Relaxed structures from a DFT study of these cases:
- Sn on In's site with added H near the interface of amorphous Al2O3 on bixbyite In2O3(001)
- Sn on In's site near the interface of amorphous Al2O3 on bixbyite In2O3(001)

They can include metastable forms and reference structures, such as a clean host or a free molecule. Learned potentials proposed many of the starting structures, and made any amorphous part.

A periodic cell (Al44HIn47O138Sn, charge +2), relaxed in r2SCAN:
231
Lattice="10.1571 0 0 0 10.1571 0 0 0 26.5713" pbc="T T T"
O 9.601 3.165 0.005
O 6.568 3.999 0.136
O 1.972 4.548 0.207
O 3.874 9.413 0.34
In 2.656 7.713 0.895
In 0.091 4.95 0.991
In 7.886 2.662 1.134
In 5.286 5.381 1.145
In 7.581 7.716 1.118
In 0.208 9.788 1.057
In 5.275 0.532 1.248
In 2.713 2.796 1.156
O 9.312 1.2 2.122
O 1.174 6.402 2.127
O 4.199 4.004 2.22
O 6.305 9.069 2.153
O 3.982 6.758 2.291
O 1.707 9.122 2.421
O 3.654 1.319 2.532
O 8.771 4.12 2.474
O 6.746 6.293 2.49
O 9.052 8.62 2.471
O 6.504 1.702 2.648
O 1.396 3.589 2.646
In 7.822 0.088 3.32
In 2.645 5.216 3.26
In 9.991 2.654 3.632
In 0.476 7.732 3.62
In 5.489 7.71 3.612
In 4.903 2.661 3.727
In 2.643 0.139 3.946
In 7.786 5.218 3.996
O 3.998 8.706 4.731
O 1.341 1.682 4.823
O 6.43 3.682 4.804
O 9.103 6.799 4.812
O 8.743 1.236 4.903
O 3.643 4.132 4.899
O 1.74 6.334 4.862
O 6.791 9.17 4.892
O 9.213 4.016 5.235
O 6.312 6.435 5.229
O 1.227 9.078 5.24
O 4.083 1.329 5.278
In 5.192 9.942 6.147
In 0.166 0.482 6.199
In 2.668 2.702 6.191
In 7.777 2.724 6.162
In 5.206 4.891 6.199
In 0.176 5.556 6.168
In 2.693 7.749 6.179
In 7.739 7.744 6.187
O 6.36 1.334 7.139
O 1.251 4.03 7.208
O 4.131 6.442 7.21
O 9.133 9.158 7.319
O 6.794 4.105 7.544
O 8.739 6.366 7.544
O 3.657 9.195 7.539
O 1.674 1.279 7.583
O 1.37 6.787 7.62
O 9.052 1.695 7.684
O 4.013 3.651 7.656
O 6.457 8.82 7.696
Sn 7.706 0.231 8.264
In 2.699 5.225 8.423
In 10.011 7.699 8.72
In 0.495 2.712 8.773
In 5.551 2.731 8.767
In 4.856 7.8 8.773
In 2.663 0.171 9.083
In 7.745 5.255 9.068
O 6.834 1.255 9.836
O 4.033 1.731 9.92
O 9.112 3.702 9.862
O 6.421 6.836 9.858
O 1.219 8.784 9.894
O 1.71 4.138 9.981
O 3.619 6.39 9.963
O 8.529 9.495 10.022
O 6.358 4.066 10.293
O 9.187 6.499 10.312
O 4.027 9.155 10.318
O 1.272 1.377 10.358
H 7.908 10.026 10.56
In 2.685 2.702 11.349
In 7.785 2.763 11.291
In 0.145 4.892 11.311
In 5.224 5.608 11.29
In 2.656 7.808 11.305
In 5.126 0.524 11.358
In 7.728 7.682 11.396
In 0.217 10.045 11.414
O 6.343 9.164 12.146
O 4.13 4.043 12.172
O 1.227 6.44 12.328
O 9.16 1.387 12.361
O 6.398 1.826 12.562
O 8.757 4.15 12.65
O 9.127 8.76 12.605
O 6.761 6.317 12.658
O 4.021 6.885 12.687
O 1.726 9.191 12.679
O 3.613 1.318 12.845
O 1.351 3.66 12.751
In 7.653 0.151 13.444
In 2.717 5.279 13.405
In 0.431 7.726 13.848
In 4.928 2.765 13.855
In 9.994 2.756 13.952
In 5.467 7.71 14.001
In 7.877 5.302 14.217
In 2.552 0.101 14.324
O 3.845 4.289 14.821
O 6.977 8.93 14.835
O 8.922 6.993 14.875
O 4.157 9.071 15.011
O 5.829 1.241 15.133
O 1.062 1.46 15.102
O 6.713 3.576 15.079
O 8.678 1.136 15.178
O 2.108 6.335 15.223
O 6.094 6.136 15.296
O 9.356 4.175 15.38
O 1.098 8.966 15.425
Al 7.259 2.011 15.79
Al 8.004 8.093 15.941
Al 4.781 0.193 16.068
Al 10.141 0.202 16.111
O 3.349 1.216 16.266
Al 6.026 4.717 16.291
Al 3.099 4.952 16.307
O 1.631 3.919 16.442
Al 1.726 7.319 16.698
Al 1.915 2.136 16.78
Al 0.071 4.784 16.785
O 9.126 9.083 16.911
O 4.629 4.072 17.153
O 0.169 6.519 17.235
O 7.057 7.621 17.338
O 7.489 4.867 17.383
O 7.322 2.094 17.542
O 5.659 9.973 17.507
O 0.616 1.112 17.55
O 3.028 6.229 17.587
O 1.441 8.563 17.982
Al 9.841 8.138 18.345
O 9.795 3.966 18.392
Al 7.484 6.307 18.392
O 2.42 2.82 18.523
Al 8.026 3.475 18.452
Al 5.878 8.411 18.479
Al 4.147 3.221 18.619
Al 6.522 0.862 18.71
O 4.183 8.209 18.919
O 5.962 6.504 19.226
Al 0.729 0.717 19.297
Al 3.785 6.412 19.31
Al 2.582 8.76 19.296
O 4.993 1.808 19.371
O 8.788 6.969 19.423
Al 1.101 3.589 19.499
O 6.828 9.423 19.567
O 9.73 9.522 19.619
O 6.895 3.928 19.703
O 4.204 4.587 19.713
O 2.426 0.282 19.774
O 7.702 1.469 20.005
O 2.19 7.25 20.102
O 0.276 2.18 20.223
O 1.828 4.722 20.645
Al 5.904 5.295 20.608
Al 8.217 9.872 20.66
Al 3.941 1.005 20.779
Al 6.509 2.574 20.922
O 4.389 6.363 21.187
Al 8.509 6.83 21.239
Al 1.557 6.319 21.448
O 3.099 2.428 21.534
Al 3.633 4.216 21.51
O 5.566 1.213 21.729
Al 9.337 2.293 21.671
O 7.263 5.723 21.688
O 5.448 3.933 21.785
O 7.859 8.41 21.791
O 3.738 9.487 21.765
O 10.005 6.172 21.95
O 9.15 0.55 22.036
O 7.802 2.995 22.08
Al 4.011 7.73 22.218
O 0.24 3.399 22.602
O 2.366 7.303 22.742
Al 1.92 2.802 22.947
O 1.474 0.937 22.956
Al 6.917 4.229 23.081
O 2.831 4.461 23.097
Al 2.926 10.14 23.189
Al 6.933 8.307 23.349
Al 10.149 0.044 23.402
Al 9.953 4.987 23.371
Al 5.718 1.177 23.478
O 5.215 7.756 23.525
O 0.115 8.535 23.931
O 6.888 10.02 23.996
O 4.093 0.908 24.117
O 8.425 4.689 24.127
O 6.171 2.72 24.16
O 6.105 5.385 24.155
O 7.951 7.374 24.418
O 0.883 5.845 24.502
Al 1.751 7.632 24.468
O 2.519 9.278 24.617
O 1.72 3.002 24.721
O 9.482 1.008 24.793
Al 4.861 6.383 24.895
Al 2.436 4.788 25.036
Al 7.495 5.789 25.238
O 3.148 6.768 25.343
Al 7.912 0.329 25.389
Al 9.452 7.758 25.382
Al 0.465 2.168 25.607
Al 5.341 3.219 25.627
O 4.229 4.603 25.593
Al 3.225 0.409 25.739
O 6.06 6.752 26.279
O 0.881 8.039 26.31
O 8.609 9.122 26.316
O 4.243 1.95 26.435
O 6.936 1.152 26.537
O 8.803 6.319 26.516
O 1.586 1.076 26.563

A periodic cell (Al44HIn47O138Sn, charge +2), relaxed in r2SCAN:
231
Lattice="10.1571 0 0 0 10.1571 0 0 0 26.5713" pbc="T T T"
O 9.598 3.168 0.005
O 6.565 4.002 0.135
O 1.97 4.548 0.207
O 3.874 9.417 0.338
In 2.654 7.716 0.892
In 0.088 4.951 0.99
In 7.883 2.662 1.131
In 5.281 5.383 1.145
In 7.581 7.714 1.123
In 0.205 9.791 1.059
In 5.275 0.534 1.245
In 2.709 2.798 1.16
O 9.309 1.202 2.126
O 1.171 6.402 2.123
O 6.303 9.07 2.15
O 4.197 4.005 2.224
O 3.976 6.76 2.291
O 1.709 9.121 2.412
O 3.657 1.318 2.539
O 8.765 4.117 2.477
O 6.741 6.29 2.49
O 9.05 8.624 2.475
O 6.502 1.706 2.644
O 1.389 3.592 2.646
In 7.817 0.092 3.32
In 2.638 5.218 3.261
In 9.982 2.661 3.638
In 0.474 7.728 3.616
In 5.479 7.715 3.607
In 4.903 2.658 3.731
In 2.658 0.127 3.943
In 7.772 5.195 3.999
O 4.002 8.707 4.744
O 1.35 1.684 4.809
O 6.425 3.655 4.835
O 9.096 6.774 4.785
O 8.731 1.249 4.906
O 3.635 4.129 4.894
O 1.73 6.329 4.868
O 6.777 9.182 4.889
O 6.295 6.422 5.211
O 1.248 9.082 5.212
O 4.111 1.336 5.306
O 9.197 4.004 5.257
In 0.18 0.483 6.17
In 2.657 2.706 6.186
In 7.774 2.699 6.203
In 5.189 4.895 6.193
In 0.156 5.564 6.181
In 7.736 7.721 6.15
In 2.677 7.752 6.182
In 5.206 9.943 6.177
O 9.147 9.127 7.147
O 1.232 4.029 7.212
O 4.11 6.44 7.202
O 6.375 1.305 7.315
O 8.721 6.362 7.541
O 3.669 9.188 7.546
O 1.688 1.273 7.576
O 6.776 4.094 7.551
O 1.333 6.81 7.628
O 9.064 1.647 7.704
O 3.979 3.669 7.653
O 6.465 8.775 7.676
Sn 7.803 0.096 8.27
In 2.662 5.251 8.42
In 5.501 2.761 8.747
In 9.958 7.746 8.748
In 0.497 2.696 8.774
In 4.853 7.782 8.767
In 2.675 0.157 9.081
In 7.765 5.233 9.067
O 6.409 6.793 9.834
O 8.672 9.243 9.845
O 4.091 1.717 9.942
O 9.107 3.664 9.876
O 1.288 8.768 9.876
O 6.997 1.06 9.985
O 1.708 4.133 9.979
O 3.619 6.38 9.964
O 6.357 4.003 10.283
O 9.184 6.438 10.317
O 4.045 9.148 10.327
O 1.292 1.369 10.352
H 7.367 0.389 10.587
In 2.678 2.72 11.345
In 0.152 4.899 11.31
In 5.234 5.61 11.289
In 2.648 7.81 11.303
In 7.729 7.75 11.297
In 0.151 10.019 11.32
In 7.797 2.813 11.361
In 5.011 0.493 11.481
O 4.134 4.051 12.172
O 6.327 9.18 12.155
O 1.225 6.451 12.338
O 9.159 1.396 12.351
O 6.376 1.825 12.557
O 6.788 6.356 12.617
O 9.103 8.775 12.588
O 8.772 4.172 12.675
O 4.025 6.892 12.68
O 1.694 9.216 12.657
O 1.354 3.673 12.753
O 3.574 1.348 12.873
In 7.672 0.152 13.438
In 2.718 5.3 13.412
In 0.41 7.761 13.823
In 4.928 2.788 13.868
In 10.003 2.768 13.964
In 5.488 7.728 13.971
In 7.879 5.34 14.21
In 2.52 0.096 14.328
O 3.842 4.303 14.823
O 6.975 8.954 14.842
O 8.925 7.021 14.88
O 4.161 9.093 14.974
O 5.819 1.263 15.136
O 1.056 1.471 15.114
O 6.717 3.592 15.07
O 8.675 1.149 15.176
O 2.122 6.34 15.238
O 6.098 6.148 15.276
O 9.353 4.195 15.38
O 1.08 8.974 15.423
Al 7.255 2.025 15.786
Al 8 8.112 15.947
Al 4.775 0.201 16.059
Al 10.132 0.215 16.12
O 3.339 1.214 16.271
Al 6.027 4.734 16.283
Al 3.094 4.965 16.311
O 1.628 3.925 16.444
Al 1.719 7.32 16.702
Al 1.913 2.143 16.787
Al 0.068 4.792 16.788
O 9.117 9.099 16.923
O 4.633 4.087 17.151
O 0.163 6.528 17.24
O 7.047 7.626 17.334
O 7.485 4.878 17.381
O 7.318 2.104 17.538
O 5.652 9.978 17.5
O 0.611 1.123 17.558
O 3.02 6.233 17.601
O 1.438 8.572 17.98
Al 9.838 8.147 18.35
O 9.792 3.974 18.394
Al 7.48 6.317 18.392
O 2.42 2.831 18.524
Al 8.022 3.484 18.45
Al 5.872 8.418 18.477
Al 4.149 3.233 18.617
Al 6.518 0.869 18.704
O 4.178 8.216 18.92
O 5.96 6.514 19.229
Al 0.725 0.725 19.304
Al 3.778 6.42 19.316
Al 2.578 8.769 19.295
O 4.991 1.816 19.369
O 8.783 6.978 19.424
Al 1.099 3.598 19.501
O 6.825 9.431 19.561
O 9.729 9.529 19.624
O 6.892 3.936 19.701
O 4.203 4.595 19.715
O 2.423 0.291 19.775
O 7.697 1.476 20.002
O 2.183 7.262 20.105
O 0.274 2.189 20.226
O 1.826 4.732 20.647
Al 5.901 5.302 20.608
Al 8.211 9.88 20.66
Al 3.938 1.012 20.778
Al 6.506 2.581 20.92
O 4.383 6.37 21.189
Al 8.505 6.838 21.24
Al 1.552 6.328 21.45
O 3.096 2.435 21.534
Al 3.63 4.223 21.511
O 5.564 1.22 21.727
Al 9.335 2.301 21.674
O 7.259 5.73 21.689
O 5.446 3.94 21.785
O 7.853 8.418 21.791
O 3.735 9.494 21.766
O 9.145 0.558 22.036
O 10 6.179 21.951
O 7.799 3.002 22.079
Al 4.007 7.737 22.22
O 0.237 3.406 22.604
O 2.362 7.309 22.745
Al 1.918 2.808 22.947
O 1.47 0.942 22.954
Al 6.913 4.235 23.08
O 2.83 4.465 23.099
Al 2.923 10.147 23.189
Al 6.928 8.312 23.349
Al 10.145 0.049 23.401
Al 9.949 4.994 23.372
Al 5.715 1.182 23.477
O 5.211 7.762 23.526
O 0.11 8.54 23.93
O 6.884 10.025 23.995
O 4.09 0.914 24.117
O 8.42 4.694 24.127
O 6.167 2.725 24.16
O 6.1 5.391 24.155
O 7.947 7.379 24.419
O 0.881 5.849 24.503
Al 1.747 7.638 24.471
O 2.514 9.285 24.618
O 1.718 3.003 24.721
O 9.48 1.011 24.793
Al 4.857 6.388 24.896
Al 2.433 4.79 25.036
Al 7.49 5.794 25.239
O 3.145 6.774 25.346
Al 7.911 0.331 25.388
Al 9.447 7.763 25.382
Al 0.464 2.171 25.608
Al 5.337 3.223 25.627
O 4.226 4.608 25.595
Al 3.222 0.415 25.739
O 6.058 6.755 26.28
O 0.877 8.041 26.306
O 8.606 9.125 26.318
O 4.24 1.955 26.438
O 6.933 1.156 26.534
O 8.8 6.322 26.516
O 1.584 1.081 26.566

A periodic cell (Al44HIn47O138Sn, charge +2), relaxed in r2SCAN:
231
Lattice="10.1571 0 0 0 10.1571 0 0 0 26.5713" pbc="T T T"
O 9.6 3.151 0.016
O 6.56 3.985 0.15
O 1.968 4.545 0.2
O 3.878 9.411 0.334
In 2.659 7.708 0.88
In 0.086 4.946 0.98
In 7.884 2.658 1.146
In 2.708 2.794 1.146
In 5.28 5.378 1.139
In 7.577 7.713 1.113
In 0.206 9.788 1.057
In 5.281 0.528 1.239
O 1.174 6.389 2.116
O 6.304 9.065 2.146
O 9.313 1.197 2.157
O 4.189 4.002 2.216
O 3.977 6.754 2.287
O 1.709 9.109 2.404
O 3.658 1.312 2.521
O 8.771 4.119 2.488
O 6.743 6.288 2.487
O 9.05 8.617 2.471
O 1.397 3.583 2.645
O 6.507 1.695 2.662
In 7.821 0.082 3.324
In 2.64 5.212 3.26
In 9.992 2.672 3.648
In 0.471 7.706 3.601
In 5.482 7.704 3.604
In 4.887 2.657 3.716
In 2.666 0.114 3.92
In 7.777 5.218 4.003
O 3.997 8.693 4.734
O 1.355 1.667 4.803
O 6.405 3.681 4.793
O 9.094 6.792 4.804
O 3.637 4.126 4.896
O 1.719 6.31 4.868
O 6.775 9.173 4.873
O 8.755 1.242 4.955
O 6.299 6.427 5.227
O 1.247 9.046 5.189
O 4.088 1.325 5.282
O 9.187 4.002 5.274
In 0.204 0.424 6.128
In 7.703 2.686 6.13
In 2.667 2.7 6.182
In 5.194 4.888 6.207
In 0.144 5.571 6.201
In 2.674 7.733 6.179
In 7.73 7.759 6.165
In 5.189 9.932 6.158
O 6.39 1.269 7.185
O 1.264 4.039 7.214
O 4.102 6.433 7.201
O 9.083 9.273 7.208
O 6.798 4.073 7.546
O 8.707 6.414 7.547
O 3.633 9.196 7.527
O 1.604 1.255 7.566
O 1.315 6.819 7.633
O 4.002 3.644 7.66
O 6.416 8.757 7.681
O 8.902 1.818 7.954
Sn 7.649 0.086 8.417
In 2.684 5.261 8.431
H 8.554 2.484 8.599
In 0.652 2.741 8.825
In 5.535 2.713 8.782
In 4.823 7.782 8.777
In 9.94 7.773 8.768
In 2.661 0.15 9.092
In 7.739 5.269 9.076
O 9.101 3.63 9.8
O 6.396 6.823 9.837
O 6.802 1.236 9.873
O 4.009 1.727 9.919
O 1.28 8.774 9.886
O 8.646 9.228 9.874
O 1.733 4.166 10.017
O 3.613 6.39 9.971
O 6.37 4.053 10.291
O 9.174 6.427 10.318
O 4.054 9.154 10.311
O 1.285 1.369 10.367
In 7.782 2.74 11.312
In 0.137 4.903 11.329
In 5.241 5.611 11.303
In 2.66 7.827 11.324
In 7.705 7.775 11.312
In 0.124 10.017 11.329
In 5.144 0.519 11.362
In 2.695 2.688 11.395
O 4.142 4.045 12.178
O 6.275 9.138 12.214
O 1.226 6.451 12.341
O 9.168 1.39 12.353
O 6.397 1.821 12.582
O 8.756 4.14 12.635
O 6.795 6.353 12.616
O 9.095 8.771 12.603
O 4.024 6.886 12.685
O 1.682 9.22 12.655
O 1.351 3.668 12.756
O 3.622 1.317 12.851
In 7.658 0.147 13.429
In 2.723 5.293 13.412
In 0.407 7.758 13.825
In 4.932 2.767 13.87
In 9.992 2.75 13.953
In 5.492 7.745 13.968
In 7.88 5.327 14.187
In 2.543 0.094 14.309
O 3.847 4.29 14.823
O 8.925 7.007 14.878
O 6.982 8.961 14.857
O 4.156 9.079 15.001
O 5.823 1.257 15.149
O 1.068 1.461 15.102
O 6.727 3.586 15.069
O 8.684 1.148 15.172
O 2.129 6.33 15.236
O 6.104 6.149 15.266
O 9.365 4.198 15.36
O 1.097 8.962 15.423
Al 7.263 2.018 15.786
Al 8.006 8.104 15.944
Al 4.778 0.196 16.066
Al 10.143 0.208 16.11
O 3.349 1.219 16.272
Al 6.032 4.734 16.271
Al 3.1 4.964 16.307
O 1.634 3.923 16.443
Al 1.729 7.329 16.689
Al 1.918 2.14 16.776
Al 0.076 4.795 16.772
O 9.129 9.091 16.916
O 4.642 4.089 17.149
O 0.174 6.529 17.235
O 7.053 7.624 17.335
O 7.49 4.878 17.375
O 0.618 1.119 17.549
O 7.331 2.099 17.54
O 5.654 9.978 17.509
O 3.03 6.234 17.596
O 1.447 8.572 17.978
Al 9.848 8.141 18.342
Al 8.03 3.488 18.44
O 9.799 3.976 18.383
Al 7.485 6.313 18.388
O 2.428 2.826 18.521
Al 5.879 8.418 18.475
Al 4.156 3.229 18.609
Al 6.53 0.867 18.704
O 4.189 8.212 18.927
O 5.967 6.508 19.23
Al 0.734 0.721 19.293
Al 3.788 6.415 19.308
Al 2.587 8.766 19.292
O 5.003 1.819 19.372
O 8.789 6.972 19.421
Al 1.105 3.595 19.489
O 6.836 9.426 19.561
O 9.738 9.524 19.62
O 6.905 3.932 19.701
O 4.21 4.588 19.712
O 2.432 0.287 19.773
O 7.707 1.469 20.008
O 2.191 7.258 20.102
O 0.28 2.186 20.218
O 1.83 4.725 20.646
Al 5.907 5.294 20.604
Al 8.222 9.874 20.654
Al 3.943 1.01 20.773
Al 6.51 2.575 20.915
O 4.387 6.359 21.19
Al 8.508 6.832 21.233
Al 1.555 6.324 21.44
O 3.101 2.43 21.534
Al 3.634 4.221 21.507
O 5.566 1.214 21.727
Al 9.335 2.295 21.659
O 7.263 5.725 21.692
O 5.451 3.934 21.784
O 7.86 8.412 21.789
O 3.741 9.487 21.764
O 10.005 6.175 21.946
O 9.152 0.553 22.033
O 7.802 2.995 22.079
Al 4.011 7.731 22.212
O 0.239 3.399 22.598
O 2.366 7.301 22.741
Al 1.92 2.802 22.941
O 1.476 0.937 22.955
Al 6.918 4.231 23.074
O 2.836 4.457 23.101
Al 2.929 10.141 23.184
Al 6.932 8.31 23.343
Al 10.15 0.045 23.396
Al 9.954 4.988 23.363
Al 5.718 1.179 23.474
O 5.215 7.754 23.523
O 0.116 8.536 23.928
O 6.885 10.021 23.997
O 4.094 0.908 24.117
O 8.427 4.691 24.125
O 6.174 2.718 24.164
O 6.105 5.381 24.158
O 7.95 7.381 24.418
O 0.883 5.844 24.498
Al 1.751 7.631 24.461
O 2.519 9.278 24.614
O 1.717 2.998 24.718
O 9.482 1.006 24.791
Al 4.862 6.385 24.89
Al 2.435 4.784 25.027
Al 7.497 5.796 25.228
O 3.149 6.769 25.343
Al 7.913 0.329 25.386
Al 9.454 7.761 25.378
Al 0.463 2.165 25.603
Al 5.34 3.219 25.626
O 4.229 4.604 25.597
Al 3.227 0.407 25.733
O 6.061 6.751 26.277
O 0.879 8.037 26.306
O 8.612 9.123 26.317
O 4.244 1.948 26.434
O 6.945 1.146 26.546
O 8.803 6.317 26.512
O 1.584 1.075 26.564

A periodic cell (Al44HIn47O138Sn, charge +2), relaxed in r2SCAN:
231
Lattice="10.1571 0 0 0 10.1571 0 0 0 26.5713" pbc="T T T"
O 9.596 3.165 0.001
O 6.559 3.994 0.14
O 1.966 4.552 0.201
O 3.875 9.413 0.336
In 2.653 7.711 0.881
In 0.084 4.951 0.982
In 0.198 9.791 1.047
In 7.882 2.658 1.127
In 2.704 2.799 1.144
In 5.276 5.383 1.136
In 7.574 7.713 1.128
In 5.271 0.529 1.248
O 9.307 1.199 2.117
O 1.174 6.399 2.116
O 4.187 4.009 2.213
O 6.298 9.066 2.18
O 3.974 6.759 2.29
O 1.701 9.123 2.403
O 3.649 1.323 2.525
O 8.764 4.114 2.473
O 6.735 6.283 2.498
O 9.041 8.623 2.483
O 6.497 1.7 2.65
O 1.391 3.589 2.641
In 7.815 0.092 3.32
In 2.637 5.215 3.259
In 9.984 2.661 3.631
In 0.483 7.728 3.603
In 5.471 7.69 3.618
In 4.897 2.677 3.713
In 2.628 0.146 3.923
In 7.775 5.188 4.001
O 3.987 8.713 4.723
O 1.341 1.691 4.816
O 6.426 3.656 4.826
O 9.116 6.767 4.77
O 8.74 1.239 4.887
O 3.646 4.147 4.899
O 1.729 6.33 4.862
O 6.763 9.172 4.938
O 6.315 6.43 5.243
O 1.239 9.084 5.214
O 4.08 1.361 5.261
O 9.201 4.004 5.255
In 7.806 7.748 6.116
In 5.166 9.984 6.103
In 0.174 0.487 6.185
In 2.666 2.715 6.19
In 7.774 2.675 6.179
In 5.212 4.878 6.219
In 0.163 5.56 6.186
In 2.671 7.75 6.17
O 6.416 1.177 7.197
O 1.251 4.032 7.209
O 4.089 6.427 7.207
O 9.112 9.181 7.191
O 8.716 6.387 7.54
O 3.728 9.207 7.521
O 1.702 1.269 7.571
O 6.804 4.048 7.552
O 1.339 6.813 7.629
O 9.09 1.701 7.697
O 4.025 3.64 7.663
O 6.603 8.651 7.932
Sn 7.834 0.23 8.416
In 2.668 5.212 8.431
H 6.92 7.976 8.593
In 0.517 2.706 8.785
In 5.564 2.708 8.789
In 4.687 7.752 8.811
In 9.971 7.767 8.759
In 2.677 0.18 9.098
In 7.777 5.221 9.074
O 6.419 6.867 9.765
O 6.86 1.276 9.869
O 4.043 1.723 9.931
O 9.121 3.674 9.865
O 1.314 8.768 9.875
O 8.703 9.264 9.878
O 1.711 4.124 9.989
O 3.591 6.347 10
O 6.367 4.081 10.295
O 9.175 6.453 10.314
O 4.039 9.151 10.327
O 1.27 1.367 10.352
In 7.8 2.743 11.301
In 0.139 4.895 11.321
In 5.244 5.605 11.309
In 2.644 7.825 11.346
In 7.729 7.782 11.319
In 0.139 10.021 11.335
In 5.156 0.524 11.364
In 2.681 2.69 11.37
O 4.133 4.041 12.175
O 6.289 9.142 12.2
O 1.22 6.447 12.344
O 9.177 1.392 12.365
O 6.404 1.827 12.576
O 6.794 6.36 12.594
O 9.105 8.774 12.612
O 8.755 4.145 12.651
O 4.026 6.885 12.685
O 1.68 9.218 12.668
O 3.618 1.317 12.842
O 1.353 3.667 12.755
In 7.667 0.155 13.428
In 2.718 5.285 13.411
In 0.409 7.752 13.839
In 4.928 2.768 13.86
In 9.991 2.758 13.956
In 5.489 7.752 13.965
In 7.878 5.326 14.186
In 2.54 0.105 14.312
O 3.852 4.298 14.824
O 6.98 8.965 14.85
O 8.917 7.007 14.88
O 4.154 9.085 14.997
O 5.819 1.261 15.145
O 1.063 1.466 15.106
O 6.72 3.588 15.067
O 8.68 1.149 15.18
O 2.119 6.335 15.232
O 6.103 6.151 15.253
O 9.359 4.197 15.369
O 1.096 8.966 15.43
Al 7.258 2.023 15.786
Al 7.998 8.107 15.943
Al 4.774 0.202 16.064
Al 10.137 0.212 16.114
O 3.345 1.223 16.272
Al 6.023 4.737 16.264
Al 3.097 4.969 16.307
O 1.633 3.928 16.443
Al 1.726 7.336 16.69
Al 1.913 2.143 16.778
Al 0.073 4.799 16.775
O 9.122 9.091 16.917
O 4.636 4.095 17.151
O 0.172 6.533 17.236
O 7.04 7.628 17.331
O 7.479 4.883 17.373
O 7.324 2.105 17.541
O 5.65 9.985 17.508
O 0.613 1.123 17.552
O 3.029 6.243 17.592
O 1.441 8.576 17.982
Al 9.843 8.143 18.343
Al 8.022 3.496 18.438
O 9.793 3.981 18.385
Al 7.473 6.318 18.386
O 2.422 2.83 18.522
Al 5.872 8.426 18.474
Al 4.15 3.234 18.61
Al 6.524 0.872 18.705
O 4.183 8.221 18.927
O 5.956 6.512 19.229
Al 0.727 0.724 19.296
Al 3.788 6.422 19.306
Al 2.58 8.77 19.296
O 4.997 1.823 19.373
O 8.779 6.975 19.419
Al 1.098 3.598 19.491
O 6.83 9.43 19.56
O 9.732 9.526 19.622
O 6.899 3.937 19.701
O 4.203 4.593 19.713
O 2.425 0.292 19.776
O 7.7 1.472 20.01
O 2.187 7.26 20.103
O 0.274 2.189 20.219
O 1.824 4.727 20.646
Al 5.901 5.298 20.605
Al 8.215 9.878 20.656
Al 3.937 1.014 20.774
Al 6.504 2.579 20.915
O 4.382 6.364 21.191
Al 8.502 6.835 21.232
Al 1.55 6.326 21.441
O 3.095 2.434 21.536
Al 3.628 4.225 21.507
O 5.561 1.218 21.727
Al 9.328 2.299 21.661
O 7.256 5.73 21.692
O 5.445 3.938 21.784
O 7.854 8.415 21.789
O 3.735 9.491 21.766
O 9.999 6.178 21.946
O 9.145 0.557 22.035
O 7.795 3 22.079
Al 4.004 7.735 22.213
O 0.232 3.402 22.6
O 2.359 7.306 22.741
Al 1.914 2.807 22.941
O 1.469 0.941 22.958
Al 6.911 4.235 23.075
O 2.828 4.465 23.1
Al 2.922 10.145 23.186
Al 6.927 8.309 23.343
Al 10.142 0.048 23.398
Al 9.947 4.992 23.364
Al 5.714 1.181 23.474
O 5.208 7.758 23.524
O 0.108 8.539 23.931
O 6.881 10.021 23.994
O 4.09 0.91 24.118
O 8.42 4.694 24.125
O 6.168 2.721 24.162
O 6.098 5.386 24.159
O 7.943 7.379 24.418
O 0.876 5.85 24.5
Al 1.744 7.636 24.462
O 2.514 9.281 24.616
O 1.715 3.004 24.718
O 9.475 1.004 24.796
Al 4.856 6.392 24.891
Al 2.429 4.789 25.028
Al 7.49 5.794 25.233
O 3.143 6.775 25.344
Al 7.905 0.325 25.387
Al 9.445 7.76 25.38
Al 0.46 2.168 25.6
Al 5.333 3.223 25.623
O 4.223 4.609 25.597
Al 3.224 0.411 25.735
O 6.055 6.758 26.281
O 0.871 8.042 26.309
O 8.599 9.119 26.321
O 4.24 1.952 26.434
O 6.931 1.143 26.542
O 8.795 6.32 26.518
O 1.583 1.079 26.56
